Relaxed surfaces of Ir4Ge5 (P-4c2)

Miller indices refer to the conventional cell with roughly a = 5.6 Å, c = 18.4 Å. A slab's termination, or an adsorbate's site, needn't be the most stable one. Unless it was free, the lattice is the bulk crystal's, which may come from another functional.

A (114) slab (80 Ge and 64 Ir atoms), relaxed in r2SCAN:
144
Lattice="7.9811 0 0 0 24.3325 0 0 0 26.635" pbc="T T F"
Ir 0.087 9.478 7.421
Ir 4.012 15.78 7.616
Ge 5.983 17.194 7.622
Ge 3.707 18.551 7.571
Ge 1.689 11.149 7.67
Ge 1.687 16.034 7.741
Ge 4.595 13.428 8.046
Ir 2.165 13.517 8.093
Ge 7.836 13.978 8.053
Ir 2.061 1.148 8.332
Ge 3.934 8.654 8.259
Ir 5.98 19.626 8.281
Ir 6.055 7.527 8.379
Ge 0.342 2.781 8.518
Ge 6.155 10.166 8.495
Ge 0.517 7.447 8.58
Ir 3.937 11.173 8.599
Ge 2.422 4.976 8.834
Ir 7.924 5.164 8.911
Ir 0.009 17.27 8.932
Ge 5.481 5.222 8.957
Ge 5.925 0.535 9.123
Ir 3.952 23.576 9.094
Ge 3.559 2.671 9.293
Ir 6.086 14.937 9.325
Ge 7.48 21.353 9.382
Ir 6.044 2.966 9.511
Ge 4.59 21.281 9.495
Ir 1.972 9.115 9.583
Ge 1.494 18.956 9.817
Ir 2.061 21.311 9.772
Ge 1.66 23.68 9.839
Ge 4.174 16.498 9.938
Ir 3.864 6.689 10.045
Ir 3.99 18.918 10.141
Ir 0 0.994 10.405
Ge 2.283 14.035 10.42
Ge 6.607 18.722 10.385
Ir 0.004 13.139 10.471
Ge 5.817 8.231 10.721
Ge 0.61 10.811 10.763
Ge 7.88 15.718 10.833
Ir 5.934 10.734 10.931
Ge 5.577 13.128 10.941
Ir 6.088 22.815 10.909
Ge 3.414 10.707 10.965
Ge 7.645 5.626 11.233
Ir 2.036 16.917 11.154
Ir 1.977 4.89 11.295
Ge 4.232 0.05 11.462
Ge 2.058 7.499 11.501
Ir 7.943 20.62 11.71
Ir 3.991 2.552 11.786
Ge 1.403 2.527 11.855
Ge 6.535 2.487 11.854
Ge 4.333 4.986 11.856
Ir 7.927 8.766 11.922
Ir 4.056 14.773 11.877
Ge 2.031 21.939 12.098
Ir 2.066 12.395 12.348
Ir 1.971 0.177 12.383
Ge 7.58 23.901 12.443
Ge 3.442 18.922 12.474
Ir 5.962 6.577 12.656
Ir 5.965 18.744 12.729
Ge 0.572 18.557 12.814
Ge 5.837 21.23 12.827
Ge 0.043 13.753 12.922
Ge 5.47 16.412 13.03
Ir 7.958 4.088 13.203
Ge 6.598 10.652 13.25
Ir 0.03 16.248 13.245
Ir 4.02 10.552 13.39
Ge 2.608 16.148 13.385
Ir 3.968 22.712 13.432
Ge 1.48 10.388 13.605
Ge 4.033 13.047 13.713
Ge 1.847 5.569 13.808
Ge 4.563 8.243 13.821
Ir 1.975 8.056 13.906
Ir 1.972 20.223 13.979
Ge 3.59 2.899 14.192
Ge 7.432 7.878 14.161
Ir 5.961 2.29 14.252
Ir 6.057 14.405 14.287
Ge 6.022 4.861 14.537
Ir 3.937 18.034 14.713
Ir 0.066 12.026 14.758
Ge 0.342 21.814 14.779
Ir 0 24.247 14.849
Ge 2.544 24.313 14.781
Ge 5.393 24.273 14.78
Ir 3.953 6.179 14.925
Ge 6.048 19.301 15.134
Ge 0.241 2.417 15.173
Ir 5.967 21.91 15.34
Ge 3.654 21.174 15.402
Ir 6.027 9.883 15.481
Ir 2.097 3.985 15.726
Ge 1.587 13.671 15.694
Ir 1.943 16.066 15.704
Ge 7.405 16.093 15.67
Ge 3.89 11.082 15.802
Ge 4.601 15.989 15.872
Ge 1.826 18.568 15.914
Ir 3.991 1.473 16.23
Ge 6.273 12.764 16.215
Ir 3.995 13.661 16.164
Ge 2.617 8.078 16.25
Ir 7.98 7.882 16.494
Ir 7.855 20.111 16.59
Ge 0.183 10.302 16.697
Ge 5.65 3.119 16.796
Ge 5.485 7.843 16.818
Ir 6.052 5.489 16.863
Ge 0.6 5.519 17.14
Ir 5.963 17.685 17.052
Ir 2.054 23.834 17.124
Ge 3.489 5.447 17.253
Ir 2.096 11.862 17.31
Ge 7.549 24.129 17.342
Ge 1.934 1.932 17.512
Ir 7.943 3.224 17.541
Ir 3.999 9.53 17.703
Ge 1.491 21.577 17.678
Ir 3.934 21.636 17.724
Ge 6.412 21.824 17.801
Ir 7.928 15.627 18.036
Ge 2.164 16.634 18.14
Ge 4.508 19.353 18.055
Ge 4.332 24.019 18.117
Ir 6.052 1.319 18.303
Ir 2.065 19.272 18.256
Ir 1.99 7.173 18.354
Ge 7.924 18.146 18.376
Ir 6.155 13.283 18.542
Ge 3.845 12.822 18.582
Ge 0.605 13.372 18.589
Ge 5.678 10.766 18.894
Ge 1.992 9.606 19.013
Ir 0.022 11.02 19.019
Ge 5.679 15.651 18.965
Ge 7.697 8.249 19.064
Ir 4.077 17.322 19.214

A (213) slab (100 Ge and 80 Ir atoms), relaxed in r2SCAN with the first 67 atoms held:
180
Lattice="12.6192 0 0 -2.5238 19.8648 0 0 0 25.8712" pbc="T T F"
Ir -1.262 12.432 10.836
Ge 3.291 12.266 10.854
Ge 6.805 12.301 10.939
Ir 2.524 15.223 11.05
Ir 0 18.698 10.982
Ir 6.31 1.816 11.117
Ge 1.506 2.416 11.055
Ge 10.011 10.326 11.218
Ge -1.297 16.422 11.284
Ir 6.31 18.015 11.264
Ir 10.095 4.346 11.439
Ge 4.235 0.533 11.555
Ir 0 0.565 11.633
Ge 8.385 0.597 11.711
Ge 5.355 6.665 11.708
Ge 8.787 18.352 11.66
Ir 1.262 6.717 11.827
Ge 9.788 6.763 11.948
Ir 3.786 2.98 12.002
Ge 0.085 10.669 12.048
Ge 2.695 8.619 12.143
Ir 5.048 9.247 12.149
Ir 7.572 5.772 12.216
Ge -0.129 4.713 12.32
Ir 8.833 12.23 12.284
Ir 11.357 8.564 12.43
Ge 1.297 16.871 12.372
Ge 7.4 8.805 12.595
Ge 4.375 14.749 12.572
Ir 0 14.759 12.606
Ge 8.245 14.776 12.638
Ir 2.524 10.979 12.8
Ge 2.653 4.947 12.889
Ir 3.786 17.13 12.993
Ge 6.065 3.248 13.072
Ge -1.216 18.936 13.078
Ge 10.862 13.228 13.188
Ir 6.31 13.393 13.169
Ge 1.757 13.263 13.273
Ir 7.572 19.66 13.315
Ge 9.078 3.378 13.389
Ir 10.095 16.185 13.383
Ir 1.262 2.778 13.451
Ge 4.963 11.288 13.551
Ge 6.274 17.384 13.617
Ir 1.262 18.977 13.597
Ir 5.048 5.308 13.773
Ge 11.806 1.495 13.888
Ir 7.572 1.527 13.966
Ge 3.337 1.559 14.045
Ge 0.307 7.627 14.042
Ge 3.74 19.314 13.994
Ir 8.833 7.679 14.16
Ir 11.357 3.942 14.336
Ge 4.74 7.725 14.281
Ge 7.656 11.631 14.381
Ir 2.524 6.734 14.55
Ge 10.267 9.581 14.477
Ir 0 10.208 14.482
Ir 3.786 13.192 14.617
Ge 7.442 5.675 14.654
Ge 8.869 17.833 14.706
Ir 6.31 9.526 14.764
Ge 2.352 9.767 14.929
Ge -0.673 15.711 14.905
Ir 7.572 15.721 14.939
Ge 3.197 15.738 14.971
Ge 0.365 6.601 6.841
Ir 11.218 5.027 7.271
Ge 7.176 4.492 7.443
Ge 10.659 7.623 7.391
Ir 1.309 1.157 7.697
Ir 5.027 3.4 7.734
Ir 2.405 7.202 7.741
Ge 10.095 2.906 7.778
Ge 0.252 3.26 7.789
Ge 4.361 5.864 7.836
Ge -0.989 14.676 7.875
Ir 8.694 6.282 7.956
Ir 6.319 10.153 7.956
Ge 5.795 12.62 7.978
Ge 2.066 13.059 7.966
Ge 3.652 1.353 8.09
Ir 10.071 12.905 8.14
Ir 0.03 8.941 8.163
Ge 9.243 15.755 8.165
Ir 1.218 15.261 8.438
Ge -0.944 11.159 8.545
Ge 8.316 11.331 8.458
Ir 3.749 11.468 8.551
Ge 6.505 1.529 8.654
Ir 11.28 0.957 8.758
Ge 2.409 9.379 8.787
Ir 7.527 14.092 8.818
Ir 5.147 17.647 8.765
Ge 3.683 15.672 8.941
Ge 7.474 8.081 8.991
Ir -1.273 16.943 8.966
Ge 1.141 17.633 9.009
Ir 2.47 3.391 9.061
Ge 6.762 19.489 9.156
Ge -1.856 19.379 9.309
Ir 6.236 5.895 9.395
Ir 2.495 19.573 9.384
Ge 10.483 5.708 9.47
Ir 8.749 2.06 9.624
Ge 2.103 5.741 9.672
Ge 4.977 9.734 9.827
Ir 1.173 11.337 9.813
Ir -0.044 4.424 9.943
Ir 9.995 8.147 9.881
Ge 6.368 15.912 9.959
Ge 4.861 3.858 10.05
Ir 3.778 7.613 10.14
Ir 5.016 13.828 10.212
Ge -0.179 7.959 10.28
Ge 0.696 13.792 10.319
Ge 9.41 13.759 10.336
Ge 7.666 4.079 10.478
Ir 7.626 10.031 10.495
Ge 11.103 2.265 10.722
Ir 8.838 16.121 10.669
Ge 3.839 18.071 10.729
Ge 10.236 5.935 15.203
Ir 10.095 11.924 15.163
Ir -1.299 18.079 15.33
Ge 8.966 0.188 15.447
Ge 5.7 14.397 15.522
Ge 0.887 3.994 15.636
Ge 9.297 14.186 15.624
Ir 1.318 14.303 15.583
Ir 5.023 0.69 15.66
Ge 4.075 4.245 15.729
Ir 8.812 3.826 15.77
Ir 11.409 0.164 15.929
Ir 5.172 16.96 15.876
Ge 1.305 18.211 15.856
Ge -0.122 12.242 16.009
Ge 6.702 2.472 16.148
Ir 0.025 6.251 16.106
Ge 10.879 2.569 16.295
Ir 2.609 2.367 16.356
Ge 7.801 8.544 16.401
Ir 3.731 8.595 16.6
Ge 1.266 0.258 16.667
Ir 6.326 4.834 16.745
Ge -0.248 8.699 16.667
Ge 5.159 10.533 16.764
Ir 7.533 11.196 16.79
Ge 2.696 12.533 16.772
Ir -1.229 14.271 16.844
Ir 10.174 7.731 16.877
Ge 2.325 6.455 16.981
Ir 1.332 10.511 16.984
Ge 3.897 18.728 17.102
Ge 9.729 10.246 17.181
Ir 2.621 16.633 17.208
Ir 5.157 12.903 17.3
Ge 7.167 17.023 17.326
Ge -1.951 16.86 17.455
Ir 6.286 19.291 17.642
Ir 8.829 15.365 17.661
Ge 3.811 0.602 17.808
Ir 0.141 2.087 17.772
Ge 5.098 6.892 17.786
Ge 7.489 13.386 17.833
Ge 0.486 15.726 17.77
Ir 0.03 18.268 17.848
Ge 8.528 5.041 17.946
Ge 4.241 15.032 17.894
Ge 11.216 5.586 17.958
Ir 6.366 1.079 18.142
Ir 3.794 4.807 18.071
Ir 7.417 7.109 18.174
Ge 10.843 0.716 18.426
Ir 10.199 3.363 18.469
Ge 5.474 3.224 18.619
Ge 1.858 3.538 18.565
Ge 2.577 9.308 18.613
Ge 8.507 1.703 18.878

A (112) slab (40 Ge and 32 Ir atoms), relaxed in RPBE with the first 30 atoms held:
72
Lattice="8.0854 0 0 0 20.3189 0 0 0 21.9925" pbc="T T F"
Ge 1.501 2.982 9.622
Ir 6.064 7.09 9.555
Ir 2.021 17.249 9.555
Ge 4.368 8.826 9.74
Ge 7.499 17.182 9.694
Ir 4.043 3.008 9.988
Ir 0 13.168 9.988
Ge 1.866 14.78 10.048
Ge 6.585 2.723 10.218
Ge 4.043 0.486 10.46
Ir 2.021 9.158 10.452
Ir 6.064 19.317 10.452
Ge 7.76 8.412 10.696
Ge 2.176 6.513 10.869
Ir 0 5.333 10.996
Ir 4.043 15.493 10.996
Ge 6.219 14.313 11.124
Ge 3.718 12.415 11.297
Ge 0 0.021 11.532
Ir 2.021 1.509 11.541
Ir 6.064 11.668 11.541
Ge 2.542 18.103 11.774
Ge 5.909 6.047 11.945
Ir 4.043 7.659 12.005
Ir 0 17.818 12.005
Ge 3.456 3.644 12.298
Ge 0.325 12.001 12.252
Ir 6.064 3.577 12.438
Ir 2.021 13.737 12.438
Ge 5.543 17.845 12.37
Ge 6.004 8.462 7.274
Ge 3.812 1.682 7.738
Ir 3.955 7.262 7.734
Ge 0.041 14.51 7.706
Ir 5.995 3.075 7.941
Ge 1.577 7.602 7.866
Ge 6.139 0.345 8.032
Ir 2.096 13.275 8.084
Ge 4.485 13.581 8.26
Ir 7.976 9.29 8.384
Ir 3.961 19.453 8.44
Ge 7.511 5.117 8.565
Ge 4.589 5.091 8.661
Ge 1.539 19.532 8.711
Ir 2.023 5.308 8.798
Ir 6.149 15.281 8.828
Ge 1.417 11.153 9.067
Ge 4.556 17.133 9.092
Ge 6.509 11.174 9.166
Ir 3.982 11.307 9.202
Ir 0.011 1.033 9.271
Ir 4.054 19.793 12.722
Ir 8.025 9.519 12.791
Ge 2.467 9.652 12.827
Ge 0.513 3.694 12.9
Ge 5.46 9.673 12.925
Ir 2.106 5.545 13.164
Ir 6.066 15.519 13.195
Ge 5.582 1.294 13.281
Ge 0.546 15.735 13.331
Ge 3.468 15.709 13.428
Ir 8.004 1.374 13.553
Ir 3.933 11.536 13.608
Ge 0.442 7.245 13.732
Ir 6.139 7.552 13.908
Ge 2.096 0.163 13.961
Ge 5.62 13.225 14.126
Ir 1.953 17.752 14.052
Ge 4.083 6.316 14.286
Ir 7.998 13.565 14.259
Ge 7.855 19.144 14.255
Ge 1.961 12.364 14.719

A (112) slab with H added as an adsorbate (40 Ge, 1 H and 32 Ir atoms), relaxed in RPBE with the first 39 atoms held:
73
Lattice="8.0854 0 0 0 20.3189 0 0 0 21.9925" pbc="T T F"
Ge 6.004 8.462 6.024
Ge 3.812 1.682 6.488
Ir 3.955 7.262 6.484
Ge 0.041 14.51 6.456
Ge 1.577 7.602 6.616
Ir 5.995 3.075 6.691
Ge 6.139 0.345 6.782
Ir 2.096 13.275 6.834
Ge 4.485 13.581 7.01
Ir 7.976 9.29 7.134
Ir 3.961 19.453 7.19
Ge 7.511 5.117 7.315
Ge 4.589 5.091 7.411
Ir 2.023 5.308 7.548
Ge 1.539 19.532 7.461
Ir 6.149 15.281 7.578
Ge 1.417 11.153 7.817
Ge 4.556 17.133 7.842
Ge 6.509 11.174 7.916
Ir 0.011 1.033 8.021
Ir 3.982 11.307 7.952
Ir 6.064 7.09 8.305
Ir 2.021 17.249 8.305
Ge 1.501 2.982 8.372
Ge 7.499 17.182 8.444
Ge 4.368 8.826 8.49
Ir 4.043 3.008 8.738
Ir 0 13.168 8.738
Ge 1.866 14.78 8.798
Ge 6.585 2.723 8.968
Ge 4.043 0.486 9.21
Ir 2.021 9.158 9.202
Ir 6.064 19.317 9.202
Ge 7.76 8.412 9.446
Ge 2.176 6.513 9.619
Ir 0 5.333 9.746
Ir 4.043 15.493 9.746
Ge 6.219 14.313 9.874
Ge 3.718 12.415 10.047
Ge 0.075 20.303 10.216
Ir 6.109 11.746 10.334
Ir 2.161 1.682 10.431
Ge 2.633 17.939 10.483
Ge 5.891 6.006 10.652
Ir 3.953 7.793 10.803
Ir 0.005 17.886 10.768
Ge 3.634 3.671 11.143
Ge 0.335 12.021 11.064
Ge 5.606 17.761 11.124
Ir 6.141 3.467 11.184
Ir 2.126 13.892 11.203
Ir 4.125 19.704 11.419
Ge 0.641 3.61 11.494
Ir 8.029 9.509 11.541
Ge 2.45 9.715 11.592
Ge 5.472 9.714 11.658
Ir 2.127 5.54 11.903
Ge 5.659 1.186 12.029
Ir 6.114 15.49 11.977
Ge 0.6 15.814 12.061
Ge 3.565 15.715 12.231
Ir 8.084 1.312 12.272
Ge 0.417 7.206 12.436
Ir 3.962 11.58 12.361
Ge 2.196 0.168 12.594
Ir 6.118 7.555 12.591
Ge 5.705 13.193 12.928
Ir 2.054 17.763 12.862
Ge 4.065 6.374 13.03
Ir 8.072 13.637 12.985
Ge 8.021 19.144 13.059
Ge 2.022 12.456 13.475
H 2.898 17.824 14.243

A (112) slab with H added as an adsorbate (40 Ge, 1 H and 32 Ir atoms), relaxed in RPBE with the first 39 atoms held:
73
Lattice="8.0854 0 0 0 20.3189 0 0 0 21.9925" pbc="T T F"
Ge 6.004 8.462 6.024
Ge 3.812 1.682 6.488
Ir 3.955 7.262 6.484
Ge 0.041 14.51 6.456
Ge 1.577 7.602 6.616
Ir 5.995 3.075 6.691
Ge 6.139 0.345 6.782
Ir 2.096 13.275 6.834
Ge 4.485 13.581 7.01
Ir 7.976 9.29 7.134
Ir 3.961 19.453 7.19
Ge 7.511 5.117 7.315
Ge 4.589 5.091 7.411
Ir 2.023 5.308 7.548
Ge 1.539 19.532 7.461
Ir 6.149 15.281 7.578
Ge 1.417 11.153 7.817
Ge 4.556 17.133 7.842
Ge 6.509 11.174 7.916
Ir 0.011 1.033 8.021
Ir 3.982 11.307 7.952
Ir 6.064 7.09 8.305
Ir 2.021 17.249 8.305
Ge 1.501 2.982 8.372
Ge 7.499 17.182 8.444
Ge 4.368 8.826 8.49
Ir 4.043 3.008 8.738
Ir 0 13.168 8.738
Ge 1.866 14.78 8.798
Ge 6.585 2.723 8.968
Ge 4.043 0.486 9.21
Ir 2.021 9.158 9.202
Ir 6.064 19.317 9.202
Ge 7.76 8.412 9.446
Ge 2.176 6.513 9.619
Ir 0 5.333 9.746
Ir 4.043 15.493 9.746
Ge 6.219 14.313 9.874
Ge 3.718 12.415 10.047
Ge 0.105 20.304 10.217
Ir 6.118 11.75 10.334
Ir 2.158 1.664 10.421
Ge 2.84 17.741 10.451
Ge 5.891 6.02 10.652
Ir 0.058 17.876 10.714
Ir 3.953 7.796 10.799
Ge 3.604 3.673 11.131
Ge 0.347 12.032 11.064
Ir 6.112 3.489 11.161
Ir 2.155 13.891 11.232
Ge 5.715 17.85 11.289
Ir 4.065 19.673 11.445
Ge 0.608 3.647 11.541
Ir 8.033 9.518 11.538
Ge 2.454 9.722 11.593
Ge 5.472 9.723 11.658
Ge 5.638 1.184 11.914
Ir 2.127 5.554 11.908
Ir 6.138 15.501 11.97
Ge 0.639 15.792 11.969
Ir 8.042 1.355 12.247
Ge 3.605 15.703 12.269
Ge 0.422 7.222 12.443
Ir 3.964 11.584 12.364
Ir 6.122 7.569 12.59
Ge 2.146 0.194 12.679
Ir 2.085 17.935 12.791
Ge 5.726 13.181 12.934
Ge 4.071 6.382 13.029
Ir 8.081 13.646 12.987
Ge 7.903 19.171 13.008
Ge 2.025 12.457 13.49
H 1.527 17.117 14.074

A (112) slab (40 Ge and 32 Ir atoms), relaxed in RPBE with the first 39 atoms held:
72
Lattice="8.0854 0 0 0 20.3189 0 0 0 21.9925" pbc="T T F"
Ge 6.004 8.462 6.024
Ge 3.812 1.682 6.488
Ir 3.955 7.262 6.484
Ge 0.041 14.51 6.456
Ge 1.577 7.602 6.616
Ir 5.995 3.075 6.691
Ge 6.139 0.345 6.782
Ir 2.096 13.275 6.834
Ge 4.485 13.581 7.01
Ir 7.976 9.29 7.134
Ir 3.961 19.453 7.19
Ge 7.511 5.117 7.315
Ge 4.589 5.091 7.411
Ir 2.023 5.308 7.548
Ge 1.539 19.532 7.461
Ir 6.149 15.281 7.578
Ge 1.417 11.153 7.817
Ge 4.556 17.133 7.842
Ge 6.509 11.174 7.916
Ir 0.011 1.033 8.021
Ir 3.982 11.307 7.952
Ir 6.064 7.09 8.305
Ir 2.021 17.249 8.305
Ge 1.501 2.982 8.372
Ge 7.499 17.182 8.444
Ge 4.368 8.826 8.49
Ir 4.043 3.008 8.738
Ir 0 13.168 8.738
Ge 1.866 14.78 8.798
Ge 6.585 2.723 8.968
Ge 4.043 0.486 9.21
Ir 2.021 9.158 9.202
Ir 6.064 19.317 9.202
Ge 7.76 8.412 9.446
Ge 2.176 6.513 9.619
Ir 0 5.333 9.746
Ir 4.043 15.493 9.746
Ge 6.219 14.313 9.874
Ge 3.718 12.415 10.047
Ge 0.091 20.301 10.214
Ir 6.112 11.749 10.333
Ir 2.162 1.662 10.425
Ge 2.834 17.8 10.436
Ge 5.891 6.017 10.651
Ir 3.952 7.797 10.801
Ir 0.008 17.883 10.759
Ge 3.619 3.673 11.134
Ge 0.339 12.024 11.067
Ir 6.13 3.486 11.17
Ir 2.134 13.884 11.215
Ge 5.678 17.794 11.228
Ir 4.132 19.681 11.44
Ge 0.636 3.626 11.502
Ir 8.03 9.513 11.54
Ge 2.45 9.719 11.592
Ge 5.473 9.716 11.654
Ir 2.129 5.549 11.905
Ge 5.648 1.201 11.975
Ir 6.125 15.475 11.978
Ge 0.622 15.789 12.03
Ir 8.063 1.338 12.262
Ge 3.574 15.703 12.262
Ge 0.422 7.214 12.443
Ir 3.964 11.577 12.362
Ge 2.189 0.177 12.608
Ir 6.123 7.561 12.591
Ir 2.064 17.864 12.693
Ge 5.721 13.17 12.949
Ge 4.072 6.376 13.029
Ir 8.079 13.626 13.001
Ge 7.978 19.195 13.004
Ge 2.028 12.444 13.49

A (112) slab (40 Ge and 32 Ir atoms), relaxed in r2SCAN with the first 30 atoms held:
72
Lattice="7.9811 0 0 0 20.0244 0 0 0 21.8882" pbc="T T F"
Ir 5.986 6.974 9.522
Ir 1.995 16.986 9.522
Ge 1.483 2.926 9.596
Ge 4.304 8.679 9.705
Ge 7.403 16.924 9.656
Ir 3.991 2.948 9.948
Ir 0 12.961 9.948
Ge 1.847 14.549 10.008
Ge 6.498 2.676 10.172
Ge 3.991 0.464 10.416
Ir 1.995 9.006 10.405
Ir 5.986 19.018 10.405
Ge 7.667 8.271 10.644
Ge 2.144 6.406 10.82
Ir 0 5.241 10.944
Ir 3.991 15.253 10.944
Ge 6.134 14.088 11.068
Ge 3.677 12.222 11.244
Ge 0 0.005 11.472
Ir 1.995 1.476 11.483
Ir 5.986 11.488 11.483
Ge 2.507 17.817 11.716
Ge 5.838 5.945 11.881
Ir 3.991 7.533 11.94
Ir 0 17.545 11.94
Ge 3.412 3.57 12.232
Ge 0.314 11.814 12.184
Ge 5.474 17.567 12.292
Ir 5.986 3.508 12.367
Ir 1.995 13.52 12.367
Ge 5.935 8.325 7.293
Ir 3.9 7.163 7.724
Ge 0.034 14.276 7.714
Ge 3.849 1.61 7.762
Ge 1.554 7.48 7.84
Ir 5.915 3.049 7.932
Ge 6.107 0.244 8.034
Ir 2.077 13.08 8.071
Ge 4.432 13.369 8.226
Ir 7.88 9.153 8.374
Ir 3.905 19.169 8.413
Ge 4.522 5.016 8.63
Ge 7.413 5.043 8.553
Ge 1.522 19.24 8.683
Ir 1.995 5.222 8.776
Ir 6.067 15.048 8.809
Ge 1.412 10.981 9.03
Ge 6.432 11.013 9.141
Ge 4.503 16.88 9.079
Ir 3.936 11.13 9.179
Ir 0.011 1.009 9.252
Ir 4.002 19.484 12.637
Ir 7.927 9.363 12.709
Ge 2.442 9.481 12.748
Ge 0.513 3.613 12.81
Ge 5.402 9.512 12.858
Ir 2.077 5.445 13.079
Ir 5.986 15.272 13.113
Ge 5.512 1.254 13.205
Ge 0.531 15.478 13.258
Ge 3.423 15.451 13.335
Ir 7.896 1.325 13.475
Ir 3.889 11.341 13.515
Ge 0.441 7.125 13.663
Ir 6.068 7.414 13.817
Ge 2.116 0.226 13.854
Ge 5.544 13.014 14.049
Ir 1.924 17.444 13.957
Ge 7.84 18.883 14.127
Ge 4.025 6.217 14.174
Ir 7.89 13.331 14.164
Ge 1.944 12.168 14.596

A (112) slab with O added as an adsorbate (40 Ge, 32 Ir and 1 O atoms), relaxed in r2SCAN with the first 39 atoms held:
73
Lattice="7.9811 0 0 0 20.0244 0 0 0 21.8882" pbc="T T F"
Ge 5.935 8.325 6.043
Ge 3.849 1.61 6.512
Ir 3.9 7.163 6.474
Ge 0.034 14.276 6.464
Ge 1.554 7.48 6.59
Ir 5.915 3.049 6.682
Ge 6.107 0.244 6.784
Ir 2.077 13.08 6.821
Ge 4.432 13.369 6.976
Ir 7.88 9.153 7.124
Ir 3.905 19.169 7.163
Ge 7.413 5.043 7.303
Ge 4.522 5.016 7.38
Ge 1.522 19.24 7.433
Ir 1.995 5.222 7.526
Ir 6.067 15.048 7.559
Ge 1.412 10.981 7.78
Ge 4.503 16.88 7.829
Ge 6.432 11.013 7.891
Ir 3.936 11.13 7.929
Ir 0.011 1.009 8.002
Ge 1.483 2.926 8.346
Ir 5.986 6.974 8.272
Ir 1.995 16.986 8.272
Ge 7.403 16.924 8.406
Ge 4.304 8.679 8.455
Ir 3.991 2.948 8.698
Ir 0 12.961 8.698
Ge 1.847 14.549 8.758
Ge 6.498 2.676 8.922
Ge 3.991 0.464 9.166
Ir 1.995 9.006 9.155
Ir 5.986 19.018 9.155
Ge 7.667 8.271 9.394
Ge 2.144 6.406 9.57
Ir 0 5.241 9.694
Ir 3.991 15.253 9.694
Ge 6.134 14.088 9.818
Ge 3.677 12.222 9.994
Ge 0.067 19.996 10.162
Ir 6.03 11.563 10.285
Ir 2.12 1.616 10.362
Ge 2.695 17.537 10.42
Ge 5.82 5.901 10.586
Ir 3.91 7.662 10.727
Ir 7.955 17.608 10.705
Ge 0.326 11.838 11.009
Ir 6.048 3.403 11.099
Ge 3.566 3.575 11.072
Ir 2.101 13.653 11.133
Ge 5.535 17.471 11.088
Ir 4.059 19.377 11.341
Ge 0.621 3.55 11.424
Ir 7.94 9.35 11.46
Ge 2.431 9.553 11.503
Ge 5.423 9.548 11.592
Ir 2.103 5.44 11.819
Ge 5.551 1.158 11.919
Ir 6.147 15.234 11.861
Ge 0.651 15.532 11.972
Ir 7.937 1.307 12.195
Ge 3.756 15.023 12.249
Ir 3.928 11.37 12.271
Ge 0.423 7.084 12.369
Ge 2.147 0.157 12.498
Ir 6.055 7.414 12.497
Ir 1.968 17.563 12.679
Ge 7.881 18.906 12.848
Ge 4.018 6.268 12.914
Ge 5.711 12.893 12.909
Ir 0.026 13.382 12.935
Ge 1.996 12.165 13.391
O 3.309 16.258 13.434

A (112) slab with O added as an adsorbate (40 Ge, 32 Ir and 1 O atoms), relaxed in r2SCAN with the first 39 atoms held:
73
Lattice="7.9811 0 0 0 20.0244 0 0 0 21.8882" pbc="T T F"
Ge 5.935 8.325 6.043
Ge 3.849 1.61 6.512
Ir 3.9 7.163 6.474
Ge 0.034 14.276 6.464
Ge 1.554 7.48 6.59
Ir 5.915 3.049 6.682
Ge 6.107 0.244 6.784
Ir 2.077 13.08 6.821
Ge 4.432 13.369 6.976
Ir 7.88 9.153 7.124
Ir 3.905 19.169 7.163
Ge 7.413 5.043 7.303
Ge 4.522 5.016 7.38
Ge 1.522 19.24 7.433
Ir 1.995 5.222 7.526
Ir 6.067 15.048 7.559
Ge 1.412 10.981 7.78
Ge 4.503 16.88 7.829
Ge 6.432 11.013 7.891
Ir 3.936 11.13 7.929
Ir 0.011 1.009 8.002
Ge 1.483 2.926 8.346
Ir 5.986 6.974 8.272
Ir 1.995 16.986 8.272
Ge 7.403 16.924 8.406
Ge 4.304 8.679 8.455
Ir 3.991 2.948 8.698
Ir 0 12.961 8.698
Ge 1.847 14.549 8.758
Ge 6.498 2.676 8.922
Ge 3.991 0.464 9.166
Ir 1.995 9.006 9.155
Ir 5.986 19.018 9.155
Ge 7.667 8.271 9.394
Ge 2.144 6.406 9.57
Ir 0 5.241 9.694
Ir 3.991 15.253 9.694
Ge 6.134 14.088 9.818
Ge 3.677 12.222 9.994
Ge 0.092 19.993 10.154
Ir 6.038 11.57 10.28
Ir 2.16 1.62 10.376
Ge 2.861 17.53 10.368
Ge 5.825 5.91 10.588
Ir 3.911 7.672 10.731
Ir 7.946 17.618 10.671
Ge 0.35 11.823 10.969
Ir 6.074 3.414 11.1
Ge 3.597 3.588 11.079
Ir 2.106 13.676 11.126
Ir 4.128 19.362 11.35
Ge 0.666 3.53 11.371
Ir 7.932 9.363 11.457
Ge 2.427 9.549 11.51
Ge 5.414 9.552 11.587
Ir 2.107 5.45 11.818
Ge 5.629 1.152 11.942
Ir 6.037 15.191 11.92
Ge 5.774 17.657 11.88
Ge 0.585 15.561 11.99
Ge 3.539 15.467 12.137
Ir 0.015 1.265 12.19
Ir 3.918 11.383 12.267
Ge 0.428 7.095 12.374
Ge 2.26 0.201 12.527
Ir 6.059 7.424 12.5
Ir 2.034 17.531 12.581
Ge 4.021 6.277 12.911
Ge 5.64 12.944 12.92
Ir 7.971 13.37 12.871
Ge 7.942 18.897 12.906
Ge 2.013 12.26 13.369
O 6.439 18.171 13.545
